Relaxed structures from a DFT study of the 180° domain wall on (11-20) in wurtzite Al0.167Ga0.833N

They can include metastable forms and reference structures, such as a clean host or a free molecule. Learned potentials proposed many of the starting structures, and made any amorphous part.

The alloy with the wall at one place (Al20Ga100N120), relaxed in r2SCAN+rVV10:
240
Lattice="10.2904 0 0 0 10.9595 0 -0.0017 2.7411 23.8321" pbc="T T T"
N 2.9 2.993 0.798
Ga 4.88 3.022 0.841
N 8.056 3.01 0.847
N 0.345 4.834 0.845
N 5.484 4.83 0.838
N 2.91 8.545 0.827
Ga 4.886 8.536 0.841
Al 10.026 8.524 0.844
Al 2.305 10.304 0.839
Ga 10.033 3.034 0.856
Ga 2.318 4.805 0.855
Ga 7.463 4.818 0.851
N 8.118 8.517 0.865
N 0.392 10.264 0.854
N 5.491 10.343 0.879
Ga 7.464 10.304 0.854
N 8.085 0.278 2.417
N 0.365 2.088 2.408
Ga 2.304 2.087 2.388
N 5.476 2.053 2.401
Ga 7.423 2.095 2.411
N 2.909 5.741 2.438
Ga 4.854 5.757 2.399
N 8.081 5.757 2.413
Ga 10.02 5.765 2.403
N 0.339 7.602 2.364
Ga 2.285 7.582 2.379
N 5.504 7.579 2.393
Ga 7.444 7.582 2.407
N 2.962 11.215 2.356
Al 4.856 11.232 2.397
Ga 10.023 11.225 2.392
Ga 4.855 3.005 3.985
N 8.071 3.016 4
Ga 10.021 3.02 3.988
N 2.905 3.054 3.973
N 0.4 4.846 3.985
Al 2.296 4.841 3.985
N 5.498 4.832 3.981
Ga 7.437 4.849 4.002
N 2.931 8.488 3.974
Ga 4.876 8.507 3.983
N 8.05 8.478 4.027
Ga 10.004 8.498 3.976
N 0.365 10.323 3.988
Ga 2.314 10.325 3.972
Ga 7.421 10.318 3.998
N 5.462 10.368 3.974
N 2.913 5.733 5.531
N 0.356 2.098 5.572
Ga 2.305 2.099 5.56
N 5.48 2.059 5.562
Ga 7.431 2.092 5.581
Ga 4.864 5.761 5.559
N 8.059 5.802 5.58
Ga 10.01 5.755 5.561
N 0.351 7.586 5.561
Ga 2.294 7.575 5.556
N 5.548 7.582 5.555
Al 7.444 7.591 5.577
N 2.985 11.236 5.555
Al 4.882 11.231 5.556
N 8.055 11.211 5.602
Ga 10.003 11.232 5.564
Ga 4.876 3.004 7.149
N 0.347 4.841 7.148
Ga 2.296 4.841 7.147
N 5.494 4.841 7.142
N 2.937 8.489 7.14
Ga 4.885 8.507 7.132
N 8.032 8.524 7.121
Ga 9.992 8.501 7.141
N 0.358 10.324 7.148
Ga 2.304 10.325 7.135
N 5.534 10.346 7.097
Al 7.434 10.325 7.147
N 2.931 3.011 7.151
N 8.052 2.998 7.184
Ga 10.003 3.012 7.154
Ga 7.441 4.844 7.158
N 0.35 2.102 8.742
Ga 2.295 2.109 8.742
N 5.549 2.106 8.736
Al 7.445 2.105 8.734
Ga 4.865 5.751 8.734
Ga 10.012 5.751 8.739
N 0.344 7.587 8.723
Ga 2.295 7.576 8.727
N 5.496 7.584 8.721
Ga 7.442 7.583 8.729
N 2.938 11.24 8.724
Ga 4.886 11.239 8.709
Ga 9.992 11.237 8.725
N 8.032 11.257 8.689
N 2.913 5.732 8.763
N 8.063 5.741 8.766
Ga 4.872 3.026 10.308
N 8.043 3.044 10.268
Ga 10.001 3.028 10.319
N 2.917 3.059 10.321
N 0.405 4.843 10.313
Al 2.298 4.84 10.308
N 5.553 4.844 10.308
Al 7.444 4.843 10.304
N 2.929 8.491 10.312
Ga 4.873 8.493 10.312
N 8.054 8.48 10.343
Ga 10.002 8.497 10.312
N 0.344 10.329 10.311
Ga 2.293 10.322 10.304
N 5.497 10.325 10.305
Ga 7.44 10.323 10.299
N 8.05 5.778 11.839
N 0.334 2.131 11.931
Ga 2.28 2.114 11.908
N 5.5 2.104 11.902
Ga 7.439 2.116 11.881
N 2.924 5.728 11.854
Ga 10.003 5.747 11.893
Ga 4.872 5.755 11.887
N 0.359 7.569 11.89
Ga 2.295 7.564 11.895
N 5.553 7.572 11.888
Al 7.444 7.569 11.887
N 2.923 11.249 11.887
Ga 4.862 11.242 11.893
N 8.076 11.25 11.884
Ga 10.013 11.255 11.902
N 8.103 3.033 13.434
Ga 2.309 4.802 13.438
Ga 7.466 4.829 13.425
N 2.932 8.499 13.447
Ga 4.908 8.513 13.443
N 8.044 8.475 13.413
Ga 10.027 8.518 13.439
Ga 7.466 10.296 13.445
N 2.903 2.992 13.504
Ga 4.88 3.031 13.468
Al 10.008 3.041 13.455
N 0.323 4.795 13.451
N 5.49 4.83 13.452
N 0.349 10.318 13.458
Ga 2.323 10.304 13.457
N 5.494 10.325 13.459
Al 3.02 2.077 15.145
Ga 8.135 2.082 15.137
N 10.114 2.125 15.095
Ga 0.411 5.772 15.129
N 2.388 5.755 15.128
Ga 5.564 5.767 15.146
N 7.536 5.765 15.127
Ga 2.991 7.559 15.142
N 4.969 7.574 15.142
Ga 8.128 7.572 15.139
N 10.1 7.576 15.127
Ga 0.418 11.275 15.145
N 2.403 11.285 15.14
N 4.934 2.108 15.187
N 7.553 11.219 15.163
Ga 5.569 11.267 15.153
Ga 0.458 3.017 16.676
N 2.398 2.99 16.663
Al 5.58 3.014 16.691
N 7.47 3.023 16.692
Ga 3.023 4.825 16.689
N 4.969 4.794 16.701
Ga 8.155 4.838 16.691
N 10.094 4.833 16.697
Ga 0.421 8.506 16.69
N 2.36 8.505 16.694
Ga 5.61 8.501 16.694
N 7.561 8.525 16.729
Ga 3.012 10.324 16.692
N 4.948 10.312 16.704
Al 8.159 10.318 16.691
N 10.05 10.33 16.695
N 4.977 2.123 18.243
N 7.537 11.213 18.235
N 10.102 2.105 18.264
Ga 0.435 5.766 18.276
N 2.382 5.758 18.276
Ga 5.598 5.753 18.274
N 7.548 5.803 18.273
Ga 3.014 7.591 18.279
N 4.956 7.583 18.274
Al 8.156 7.593 18.273
N 10.051 7.588 18.277
Ga 0.446 11.233 18.279
N 2.4 11.21 18.315
Ga 5.586 11.238 18.287
Ga 3.024 13.053 18.276
Ga 8.153 13.057 18.269
Ga 0.445 8.5 19.85
N 7.537 8.482 19.82
Ga 0.435 3.013 19.858
N 2.382 3.01 19.86
Ga 5.599 3.006 19.855
N 7.551 2.995 19.887
Ga 3.016 4.841 19.863
N 4.963 4.836 19.854
Ga 8.162 4.844 19.852
N 10.107 4.847 19.863
N 2.399 8.537 19.86
Ga 5.587 8.51 19.854
Al 3.021 10.324 19.86
N 4.928 10.349 19.894
Ga 8.149 10.327 19.851
N 10.09 10.326 19.864
Ga 5.585 5.757 21.443
N 7.521 5.761 21.44
Ga 3.014 7.576 21.445
N 4.953 7.581 21.434
Ga 8.163 7.584 21.434
N 10.105 7.581 21.44
Ga 0.446 11.244 21.444
N 2.386 11.225 21.393
Al 5.588 11.24 21.434
N 7.486 11.281 21.427
N 4.964 13.012 21.431
Al 8.152 13.052 21.439
N 10.046 13.055 21.44
N 2.4 5.735 21.48
Ga 0.458 5.756 21.455
Ga 3.022 13.055 21.452
Ga 0.429 3.021 22.998
N 2.42 3.032 23.033
Ga 5.563 3.025 22.986
N 7.543 2.991 22.964
Al 3.009 4.802 22.997
N 4.917 4.815 22.976
Ga 8.137 4.801 22.988
N 10.109 4.822 23.005
Ga 0.419 8.537 22.997
N 2.396 8.512 23.005
Ga 5.562 8.537 22.988
N 7.539 8.519 22.994
Ga 2.997 10.314 22.98
Ga 8.139 10.326 22.987
N 10.123 10.349 23.031
N 4.982 10.353 22.964
